Relaxed structures from a DFT study of an O vacancy near the interface of SiO2 on Si3N4

They can include metastable forms and reference structures, such as a clean host or a free molecule. Learned potentials proposed many of the starting structures, and made any amorphous part.

A periodic cell (H11N81O74Si97, charge -1, net moment 1 μB), relaxed in r2SCAN:
263
Lattice="11.3 0 0 0 11.3 0 0.0291 0.0511 25.4063" pbc="T T T"
O 6.309 10.147 0.122
Si 6.875 8.626 0.243
N 1.797 6.472 0.336
Si 3.217 9.725 0.284
O 10.508 10.596 0.319
O 8.983 5.927 0.367
N 10.719 7.867 0.427
Si 9.638 2.257 0.684
O 4.995 5.931 0.794
N 4.191 8.37 0.809
O 11.097 2.945 0.916
N 1.676 9.269 0.854
Si 1.164 2.012 1.052
Si 6.127 4.808 1.089
N 3.782 11.148 1.054
N 8.315 3.109 1.288
Si 3.483 3.832 1.317
Si 5.515 10.924 1.262
Si 10.011 6.62 1.41
N 6.276 1.052 1.596
O 2.569 2.536 1.66
N 5.093 3.52 1.719
N 9.268 0.873 1.824
N 6.635 7.971 1.826
Si 10.626 11.132 1.885
N 11.207 5.505 1.988
Si 1.53 6.134 1.958
Si 7.782 1.605 2.071
N 0.683 0.884 2.212
N 2.719 4.963 2.324
N 7.117 5.288 2.431
Si 5.038 8.425 2.372
Si 1.312 9.193 2.56
Si 5.526 2.163 2.715
Si 8.047 3.899 2.807
N 10.989 9.768 2.842
N 5.213 10.069 2.778
N 9.161 7.112 2.896
Si 3.759 11.028 2.86
Si 7.405 6.932 2.954
H 10.275 9.055 2.953
N 1.486 7.544 3.063
N 7.081 2.552 3.406
Si 10.993 4.612 3.447
H 3.632 6.903 3.477
N 2.392 10.188 3.482
N 4.312 1.27 3.606
N 0.894 3.424 3.73
N 9.507 3.841 3.73
N 4.421 7.495 3.687
Si 0.722 1.693 3.833
Si 2.397 4.245 3.845
H 9.738 1.857 4.116
N 10.483 1.27 4.453
Si 9.676 6.712 4.534
N 11.181 5.99 4.628
N 6.846 7.38 4.578
N 2.441 5.674 4.72
Si 1.361 6.921 4.722
N 1.981 1.138 4.888
N 3.453 3.525 4.976
Si 3.544 1.862 5.093
N 8.456 5.543 5.109
Si 1.918 10.709 5.086
H 7.454 2.43 5.225
Si 5.263 7.21 5.161
Si 9.058 4.01 5.462
N 0.357 10.398 5.659
Si 10.315 0.301 5.798
N 9.291 7.768 5.84
Si 7.809 6.839 5.921
N 8.123 2.678 5.961
Si 3.33 4.988 5.956
N 4.892 5.662 6.011
N 1.867 7.699 6.205
N 3.119 10.127 6.189
H 5.617 10.698 6.23
N 8.957 10.664 6.279
H 10.87 4.999 6.401
N 5.094 8.278 6.55
N 4.228 1.522 6.641
N 10.194 4.29 6.663
Si 3.379 8.517 6.793
Si 9.33 9.068 6.897
Si 4.373 11.106 6.877
N 10.777 0.83 7.329
N 2.292 5.156 7.354
Si 5.83 5.253 7.421
N 7.03 6.546 7.392
Si 0.401 10.623 7.374
Si 7.528 2.458 7.56
N 6.12 3.531 7.609
Si 1.84 6.778 7.735
N 7.734 9.144 7.754
Si 8.045 10.881 7.774
N 6.852 0.836 7.88
Si 6.357 8.13 7.858
N 10.792 9.268 7.933
Si 4.722 2.544 8.048
N 1.682 0.181 8.126
N 0.629 3.124 8.245
Si 10.292 3.75 8.25
N 3.196 7.654 8.304
Si 0.575 1.458 8.454
N 8.975 2.667 8.53
Si 1.988 4.039 8.618
N 4.314 10.778 8.584
N 4.938 5.518 8.836
N 3.322 3.091 8.853
N 0.587 6.938 8.923
Si 5.707 0.344 9.184
N 8.914 11.151 9.231
Si 0.273 8.602 9.292
Si 4.318 6.983 9.434
Si 2.691 10.915 9.38
N 5.633 8.12 9.455
N 5.183 1.856 9.637
N 10.236 4.835 9.578
H 5.274 4.933 9.593
Si 9.474 1.442 9.667
N 1.747 9.498 9.814
N 11.159 1.275 10.021
N 1.715 4.825 10.138
H 9.41 4.75 10.153
Si 0.25 5.731 10.188
N 6.473 10.634 10.287
Si 3.649 2.245 10.371
N 2.653 0.873 10.576
Si 8.05 11.174 10.704
Si 5.839 9.134 10.826
N 10.922 8.724 10.879
N 8.46 1.558 11.032
N 3.866 6.463 11.023
H 8.807 7.103 10.985
Si 2.914 4.992 11.338
Si 1.206 9.255 11.429
Si 0.793 1.055 11.493
N 3.664 3.446 11.679
Si 9.973 7.58 11.743
N 11.155 6.273 11.812
O 6.967 8.714 11.946
N 4.424 9.163 11.857
N 1.105 10.712 12.235
Si 3.747 7.631 12.285
N 8.589 10.73 12.287
N 2.035 8.018 12.38
Si 9.021 1.127 12.587
N 10.678 1.468 12.731
O 2.201 5.407 12.762
Si 1.137 6.634 12.912
O 5.513 4.709 12.992
Si 7.289 9.939 13.006
N 5.938 11.07 13.039
Si 4.41 3.511 13.272
N 9.573 8.164 13.309
Si 4.411 10.256 13.287
H 10.118 8.999 13.512
Si 2.063 10.733 13.638
O 7.921 1.634 13.718
O 5.268 2.222 13.679
N 4.625 7.068 13.751
Si 5.952 5.953 13.93
O 7.418 6.719 13.905
Si 6.394 1.131 13.983
Si 0.23 1.705 14.147
O 1.615 0.833 14.301
O 0.815 3.188 14.47
O 0.793 6.973 14.478
Si 8.354 7.951 14.493
O 3.404 3.694 14.585
N 7.448 9.416 14.641
O 1.577 9.559 14.675
N 4.727 9.579 14.917
Si 4.449 7.935 15.239
O 10.507 1.268 15.333
O 6.124 5.174 15.358
Si 1.503 8.124 15.406
O 6.301 0.514 15.5
Si 2.074 3.372 15.486
Si 6.19 10.176 15.635
O 2.984 7.627 15.827
O 9.051 7.827 15.953
O 5.566 7.428 16.34
O 2.22 2.03 16.451
O 1.56 4.573 16.5
Si 6.281 6.01 16.726
Si 10.264 1.851 16.799
O 0.767 8.373 16.823
O 10.488 3.434 16.889
O 10.497 5.933 16.875
O 8.74 1.552 17.184
Si 9.246 6.87 17.234
Si 0.121 4.68 17.278
O 7.783 6.149 17.335
O 6.111 9.95 17.261
O 1.902 10.696 17.544
Si 1.631 1.022 17.608
O 0.038 1.168 17.791
O 5.453 5.171 17.795
Si 1.179 9.327 18.074
O 4.714 2.801 18.399
Si 7.965 1.804 18.561
O 7.284 3.277 18.607
Si 5.838 10.765 18.636
O 6.84 0.701 18.729
O 9.59 7.573 18.671
O 11.063 9.743 18.749
O 4.395 0.171 18.825
Si 5.81 3.941 18.759
O 2.325 1.601 18.944
O 0.333 4.745 18.874
O 2.076 8.433 19.13
Si 3.904 1.664 19.221
Si 9.957 8.887 19.556
O 9.026 1.54 19.746
O 8.562 9.653 19.807
O 6.035 9.833 19.96
O 5.736 4.639 20.212
O 3.807 6.564 20.168
Si 0.679 4.881 20.435
Si 2.451 7.454 20.387
O 4.055 2.181 20.748
O 1.863 3.813 20.72
O 1.235 6.4 20.697
Si 7.364 9.869 20.888
Si 4.816 5.652 21.076
O 10.598 8.754 21.057
Si 8.947 1.005 21.269
O 10.645 4.519 21.33
O 7.638 0.052 21.535
Si 3.159 3.278 21.529
O 10.223 0.074 21.62
O 2.791 8.395 21.678
O 3.968 4.609 21.994
O 5.764 6.6 21.955
O 7.295 8.728 22.038
O 8.938 2.405 22.089
Si 10.829 9.969 22.138
O 1.11 10.266 22.37
Si 10.036 3.535 22.498
O 2.667 2.47 22.814
Si 6.809 7.411 22.875
Si 2.162 9.173 22.938
O 11.281 2.654 23.015
O 8.073 6.461 23.259
O 10.122 9.466 23.497
Si 1.407 2.928 23.684
O 9.344 4.325 23.735
O 1.441 4.612 23.749
O 1.245 8.123 23.774
O 3.674 6.552 24
O 3.217 9.78 24.03
Si 8.322 5.364 24.444
N 6.116 7.782 24.395
Si 2.539 5.503 24.571
H 9.531 1.814 24.724
O 1.518 1.859 24.9
O 6.91 4.765 25.019
Si 4.703 7.169 25.133
Si 9.964 9.274 25.089
O 3.362 4.238 25.172
Si 1.07 7.986 25.372
O 8.446 8.887 25.351

A periodic cell (H11N81O74Si97, charge +2), relaxed in r2SCAN:
263
Lattice="11.3 0 0 0 11.3 0 0.0291 0.0511 25.4063" pbc="T T T"
O 6.288 10.15 0.13
Si 6.861 8.631 0.224
N 1.784 6.47 0.331
Si 3.204 9.737 0.301
O 10.497 10.595 0.33
O 9.02 5.871 0.363
N 10.709 7.875 0.428
Si 9.627 2.26 0.687
O 4.992 5.924 0.774
N 4.177 8.366 0.798
O 11.077 2.958 0.944
N 1.665 9.272 0.873
Si 1.148 2.028 1.061
Si 6.127 4.803 1.063
N 3.764 11.154 1.088
N 8.292 3.101 1.288
Si 3.477 3.838 1.325
Si 5.5 10.919 1.277
Si 10.008 6.619 1.398
N 6.26 1.042 1.627
O 2.547 2.555 1.689
N 5.087 3.52 1.721
N 9.261 0.879 1.839
N 6.619 7.974 1.816
Si 10.614 11.133 1.887
N 11.205 5.518 2.003
Si 1.527 6.139 1.954
Si 7.769 1.599 2.077
N 0.668 0.895 2.228
N 2.726 4.982 2.342
N 7.104 5.293 2.422
Si 5.019 8.42 2.353
Si 1.293 9.198 2.567
Si 5.513 2.167 2.725
Si 8.028 3.902 2.792
N 5.191 10.055 2.799
Si 7.386 6.936 2.933
N 9.142 7.119 2.891
H 10.262 9.058 2.927
N 10.974 9.781 2.869
Si 3.747 11.023 2.88
N 1.47 7.551 3.072
N 7.071 2.557 3.419
Si 10.973 4.627 3.447
H 3.626 6.866 3.439
N 2.368 10.191 3.515
N 4.296 1.273 3.641
N 0.873 3.444 3.749
N 9.484 3.86 3.735
N 4.387 7.486 3.671
Si 0.697 1.717 3.824
Si 2.378 4.257 3.846
H 9.704 1.855 4.062
N 10.456 1.321 4.467
Si 9.647 6.736 4.523
N 11.147 6.01 4.647
N 6.813 7.39 4.578
N 2.396 5.676 4.747
Si 1.326 6.929 4.712
N 1.938 1.157 4.916
N 3.427 3.536 5.001
Si 3.507 1.873 5.096
N 8.433 5.566 5.117
Si 5.226 7.214 5.133
Si 1.868 10.732 5.083
H 7.407 2.484 5.178
Si 9.026 4.033 5.446
N 0.307 10.44 5.697
Si 10.272 0.342 5.785
Si 7.774 6.852 5.913
N 9.256 7.793 5.854
N 8.041 2.732 5.957
Si 3.29 4.993 5.963
N 4.844 5.685 6.03
N 1.829 7.708 6.218
H 10.849 5.016 6.343
N 3.031 10.156 6.25
N 8.911 10.703 6.269
H 5.518 10.69 6.433
N 5.04 8.288 6.543
N 4.136 1.548 6.703
N 10.171 4.325 6.653
Si 3.329 8.534 6.781
Si 9.288 9.099 6.888
Si 4.235 11.145 6.961
N 10.711 0.88 7.346
N 2.27 5.18 7.401
Si 5.769 5.289 7.429
N 6.99 6.566 7.399
Si 0.349 10.671 7.393
Si 7.433 2.524 7.532
N 6.02 3.558 7.661
Si 1.812 6.808 7.742
N 7.674 9.186 7.745
Si 7.945 10.915 7.697
Si 6.312 8.148 7.807
N 6.771 0.891 7.917
N 10.754 9.321 7.984
Si 4.623 2.571 8.091
N 1.611 0.233 8.199
Si 10.224 3.855 8.248
N 0.544 3.191 8.326
N 3.146 7.718 8.332
Si 0.516 1.526 8.433
N 8.898 2.769 8.495
Si 1.924 4.087 8.657
N 4.184 10.846 8.702
N 3.204 3.07 8.919
N 4.882 5.552 8.862
N 0.586 6.98 8.981
Si 5.608 0.4 9.194
N 8.851 11.202 9.156
Si 0.242 8.628 9.315
Si 4.275 7.03 9.426
N 5.614 8.151 9.446
Si 9.414 1.499 9.514
Si 2.586 10.985 9.467
N 10.191 4.909 9.622
H 5.282 5.009 9.62
N 5.063 1.87 9.726
N 1.717 9.566 9.939
N 11.066 1.277 10.006
H 9.313 4.933 10.12
N 1.679 4.856 10.204
Si 0.222 5.78 10.24
N 6.415 10.688 10.286
Si 3.538 2.298 10.449
Si 7.95 11.307 10.555
N 2.402 0.952 10.787
Si 5.897 9.149 10.768
N 8.351 1.661 10.906
N 10.9 8.724 10.905
N 3.849 6.532 11.04
Si 2.926 5.04 11.348
Si 0.605 0.867 11.442
H 8.771 7.192 11.436
Si 1.195 9.24 11.516
N 3.684 3.51 11.709
H 9.57 10.245 11.828
N 11.181 6.307 11.913
Si 10.066 7.658 11.929
O 7.052 8.792 11.928
N 4.476 9.206 11.883
N 8.755 10.808 12.104
Si 3.748 7.642 12.334
Si 9.067 1.371 12.382
N 0.689 10.63 12.396
N 2.044 8.046 12.501
N 10.723 1.705 12.566
O 2.279 5.421 12.813
O 5.589 4.798 13.011
Si 1.18 6.594 13
Si 7.542 9.937 13.006
N 6.23 11.114 12.981
Si 4.929 10.092 13.233
Si 4.504 3.565 13.261
N 9.892 8.603 13.433
O 5.418 2.254 13.529
O 8.07 1.687 13.623
N 4.742 7.156 13.741
Si 11.141 9.983 13.814
Si 6.546 1.221 13.946
Si 6.123 6.065 13.907
O 7.608 6.903 13.888
Si 11.114 1.585 14.224
O 1.326 2.148 14.263
O 3.488 3.572 14.573
O 0.82 6.745 14.579
Si 8.614 8.071 14.572
O 10.62 11.321 14.559
N 7.636 9.518 14.67
O 0.932 9.344 14.795
N 4.864 9.673 14.847
Si 4.487 7.996 15.228
O 10.264 2.442 15.28
O 6.311 5.299 15.316
O 6.428 0.609 15.446
Si 2.243 2.887 15.414
Si 1.364 7.966 15.519
O 2.968 7.871 15.658
Si 6.347 10.287 15.662
O 9.306 7.763 15.981
O 2.654 1.554 16.283
O 1.374 3.965 16.338
O 5.542 7.471 16.35
Si 6.33 6.06 16.741
Si 10.257 1.966 16.842
O 10.464 5.621 16.84
O 0.847 8.018 17.029
O 0.187 0.936 17.067
O 8.783 1.423 17.145
O 6.162 9.991 17.224
O 7.814 6.249 17.341
Si 9.372 6.742 17.268
Si 1.758 0.74 17.412
Si 0.195 4.489 17.417
O 1.973 10.422 17.516
O 5.478 5.132 17.701
O 10.54 3.238 17.768
Si 1.228 9.126 18.184
O 4.645 2.794 18.353
Si 7.984 1.764 18.516
O 7.273 3.226 18.462
Si 5.828 10.772 18.641
O 4.367 0.147 18.723
O 6.822 0.704 18.698
Si 5.801 3.89 18.689
O 9.754 7.422 18.69
O 2.233 1.497 18.763
O 0.731 5.023 18.83
O 11.101 9.64 18.753
Si 3.816 1.627 19.131
O 2.139 8.34 19.265
Si 9.99 8.781 19.577
O 9.05 1.49 19.682
O 8.554 9.493 19.739
O 6.038 9.812 19.92
O 5.783 4.585 20.137
O 3.871 6.494 20.229
Si 0.789 4.898 20.461
Si 2.546 7.392 20.536
O 3.962 2.054 20.674
O 1.902 3.753 20.708
Si 7.385 9.802 20.844
O 1.333 6.368 20.924
Si 4.89 5.549 21.091
O 10.603 8.698 21.079
Si 8.986 0.967 21.218
O 10.685 4.475 21.215
Si 3.178 3.187 21.526
O 7.688 11.29 21.453
O 10.263 11.334 21.548
O 2.917 8.385 21.764
O 8.973 2.377 22.014
O 4.062 4.47 21.975
O 5.843 6.475 21.978
O 7.276 8.683 22
Si 10.856 9.944 22.128
O 1.143 10.234 22.317
Si 10.06 3.522 22.426
O 2.679 2.416 22.826
Si 6.828 7.379 22.879
O 11.298 2.651 22.972
Si 2.197 9.187 22.961
O 8.125 6.496 23.29
O 10.138 9.492 23.496
Si 1.413 2.913 23.671
O 9.346 4.319 23.651
O 1.454 4.598 23.718
O 1.257 8.148 23.785
O 3.666 6.535 23.986
O 3.214 9.831 24.057
Si 8.352 5.346 24.423
N 6.104 7.784 24.378
Si 2.526 5.496 24.564
H 9.536 1.819 24.724
O 1.494 1.87 24.912
O 6.928 4.764 25.003
Si 4.693 7.165 25.114
Si 9.953 9.28 25.083
O 3.338 4.234 25.184
O 8.433 8.89 25.335
Si 1.063 7.992 25.376

A periodic cell (H11N81O74Si97, charge +2), relaxed in r2SCAN:
263
Lattice="11.3 0 0 0 11.3 0 0.0291 0.0511 25.4063" pbc="T T T"
O 6.303 10.16 0.129
Si 6.87 8.64 0.231
N 1.8 6.488 0.327
Si 3.212 9.756 0.304
O 10.506 10.6 0.324
O 9.009 5.903 0.361
N 10.721 7.881 0.418
Si 9.64 2.264 0.682
O 4.987 5.943 0.786
N 4.186 8.386 0.802
O 11.09 2.962 0.944
N 1.675 9.285 0.874
Si 1.159 2.028 1.055
Si 6.123 4.822 1.071
N 3.778 11.168 1.09
N 8.302 3.107 1.269
Si 3.484 3.843 1.312
Si 5.513 10.929 1.274
Si 10.02 6.627 1.393
N 6.27 1.055 1.614
O 2.563 2.552 1.667
N 5.093 3.531 1.718
N 9.274 0.885 1.837
N 6.633 7.98 1.82
Si 1.54 6.146 1.948
Si 10.627 11.135 1.883
N 11.219 5.521 1.986
Si 7.78 1.607 2.065
N 0.686 0.893 2.221
N 2.73 4.979 2.333
N 7.116 5.299 2.419
Si 5.034 8.431 2.359
Si 1.31 9.203 2.569
Si 5.526 2.177 2.717
Si 8.044 3.907 2.776
N 5.212 10.067 2.796
Si 7.407 6.94 2.933
N 9.163 7.116 2.892
H 10.277 9.061 2.937
N 10.989 9.783 2.865
Si 3.766 11.032 2.879
N 1.49 7.553 3.069
N 7.085 2.566 3.406
Si 10.996 4.616 3.426
H 3.647 6.879 3.453
N 2.394 10.19 3.513
N 4.315 1.279 3.635
N 0.897 3.435 3.74
N 9.507 3.849 3.706
N 4.414 7.493 3.68
Si 0.723 1.706 3.825
Si 2.4 4.253 3.843
H 9.718 1.788 4.037
N 10.485 1.296 4.466
Si 9.676 6.716 4.52
N 11.18 5.996 4.632
N 6.848 7.377 4.581
N 2.432 5.676 4.739
Si 1.355 6.924 4.707
N 1.965 1.148 4.921
N 3.447 3.529 5
Si 3.535 1.866 5.101
N 8.467 5.541 5.118
Si 5.261 7.206 5.137
Si 1.91 10.72 5.089
H 7.426 2.456 5.178
Si 9.056 3.998 5.418
N 0.35 10.4 5.688
Si 10.31 0.304 5.777
N 8.078 2.697 5.942
Si 7.809 6.828 5.913
N 9.29 7.768 5.854
Si 3.326 4.99 5.955
N 4.884 5.669 6.026
N 1.865 7.704 6.212
N 3.088 10.149 6.248
H 10.912 4.94 6.298
N 8.951 10.674 6.28
H 5.581 10.67 6.434
N 5.082 8.273 6.549
N 10.228 4.253 6.603
N 4.19 1.532 6.697
Si 3.37 8.524 6.778
Si 9.32 9.071 6.892
Si 4.303 11.13 6.967
N 10.764 0.846 7.324
N 2.305 5.178 7.389
Si 5.812 5.269 7.425
N 7.03 6.546 7.4
Si 0.388 10.634 7.384
Si 7.49 2.491 7.526
N 6.083 3.541 7.655
Si 1.843 6.802 7.734
Si 8.013 10.893 7.739
Si 6.355 8.129 7.815
N 7.724 9.16 7.765
N 6.833 0.867 7.927
N 10.791 9.29 7.983
Si 4.697 2.548 8.082
N 1.654 0.196 8.19
Si 10.283 3.794 8.2
N 0.617 3.156 8.271
N 3.178 7.707 8.328
Si 0.564 1.497 8.398
N 8.95 2.725 8.488
Si 1.984 4.061 8.628
N 4.253 10.842 8.716
N 3.287 3.078 8.901
N 4.92 5.534 8.855
N 0.62 6.967 8.979
Si 5.704 0.38 9.23
N 8.928 11.176 9.183
Si 0.269 8.614 9.325
Si 4.306 7.011 9.418
N 5.646 8.126 9.445
Si 2.644 10.963 9.45
Si 9.435 1.486 9.563
N 10.245 4.848 9.562
H 5.316 4.991 9.615
N 5.134 1.86 9.728
N 1.75 9.55 9.933
N 11.123 1.304 9.989
H 9.342 4.937 10.003
N 1.711 4.807 10.179
Si 0.259 5.727 10.189
N 6.52 10.648 10.298
Si 3.612 2.302 10.425
N 2.463 0.984 10.735
Si 8.107 11.189 10.659
Si 5.948 9.123 10.767
N 10.939 8.708 10.943
N 8.455 1.594 10.969
N 3.845 6.506 11.028
H 8.82 7.077 10.984
Si 2.934 5.009 11.346
Si 0.713 0.955 11.368
Si 1.215 9.194 11.495
N 3.679 3.474 11.731
N 11.173 6.249 11.838
Si 9.98 7.534 11.755
O 7.076 8.741 11.932
N 4.495 9.158 11.871
N 8.816 10.776 12.225
Si 3.737 7.614 12.319
N 1.007 10.709 12.323
Si 9.108 1.214 12.465
N 2.033 8.032 12.514
N 10.804 1.643 12.62
O 2.259 5.413 12.793
O 5.585 4.737 12.984
Si 1.142 6.567 12.951
Si 7.615 9.894 12.999
N 6.235 11.071 12.991
Si 4.963 10.045 13.214
Si 4.518 3.52 13.277
N 9.528 8.137 13.311
O 5.4 2.195 13.553
O 8.091 1.668 13.677
H 10.269 8.714 13.691
N 4.629 7.093 13.761
Si 6.562 1.173 13.944
O 7.405 6.734 13.934
Si 0.84 10.602 13.936
Si 5.957 5.962 13.963
Si 0.039 2.036 14.17
O 1.286 3.026 14.154
O 0.753 6.736 14.536
Si 8.379 7.888 14.564
O 3.627 3.698 14.668
O 0.813 9.286 14.748
N 7.546 9.415 14.668
O 0.615 0.582 14.768
N 4.79 9.649 14.833
Si 4.418 7.982 15.218
O 10.272 2.453 15.276
O 6.421 0.556 15.449
O 6.081 5.215 15.393
Si 2.259 3.248 15.461
Si 1.302 7.904 15.519
O 2.894 7.881 15.669
Si 6.297 10.237 15.65
O 9.169 7.738 15.955
O 2.379 1.785 16.215
O 5.469 7.469 16.348
O 1.48 4.306 16.466
Si 6.213 6.046 16.772
Si 10.219 2.066 16.866
O 10.415 5.712 16.859
O 0.768 8.075 17.005
O 8.707 1.627 17.118
O 6.082 9.97 17.222
O 0.021 0.958 17.252
O 7.724 6.215 17.325
Si 9.263 6.774 17.271
Si 1.627 0.85 17.387
O 1.882 10.513 17.425
Si 0.194 4.66 17.474
O 10.611 3.345 17.738
O 5.372 5.207 17.814
Si 1.181 9.201 18.15
O 4.599 2.823 18.334
Si 7.916 1.826 18.516
O 7.199 3.282 18.532
O 6.787 0.721 18.622
Si 5.785 10.792 18.622
O 4.326 0.176 18.723
O 2.202 1.545 18.726
Si 5.723 3.93 18.744
O 9.639 7.489 18.676
O 11.051 9.683 18.729
O 0.635 5.204 18.907
Si 3.775 1.658 19.118
O 2.1 8.409 19.229
Si 9.937 8.837 19.565
O 8.993 1.513 19.663
O 8.516 9.571 19.745
O 6 9.863 19.923
O 5.698 4.586 20.205
O 3.833 6.561 20.235
Si 0.748 5.006 20.523
Si 2.518 7.48 20.529
O 3.905 2.12 20.652
O 1.848 3.831 20.694
Si 7.343 9.853 20.852
O 1.319 6.466 20.986
Si 4.825 5.603 21.12
O 10.574 8.746 21.057
Si 8.948 1.008 21.209
O 10.654 4.56 21.271
O 7.64 0.045 21.459
O 10.219 0.069 21.547
Si 3.118 3.246 21.514
O 2.906 8.491 21.736
O 8.952 2.426 21.988
O 3.972 4.538 22.001
O 5.807 6.521 21.983
O 7.251 8.719 21.996
Si 10.824 9.981 22.124
O 1.107 10.281 22.33
Si 10.033 3.56 22.443
O 2.63 2.438 22.794
Si 6.813 7.409 22.879
O 11.268 2.678 22.976
Si 2.182 9.246 22.963
O 8.106 6.511 23.276
O 10.116 9.504 23.488
Si 1.386 2.93 23.673
O 9.32 4.332 23.678
O 1.442 4.614 23.73
O 1.267 8.181 23.78
O 3.671 6.556 23.984
O 3.208 9.874 24.059
Si 8.332 5.375 24.428
N 6.105 7.799 24.385
Si 2.534 5.509 24.558
H 9.558 1.815 24.721
O 1.487 1.874 24.9
O 6.913 4.789 25.006
Si 4.693 7.181 25.12
Si 9.958 9.285 25.079
O 3.35 4.245 25.17
O 8.442 8.892 25.341
Si 1.076 8.008 25.372
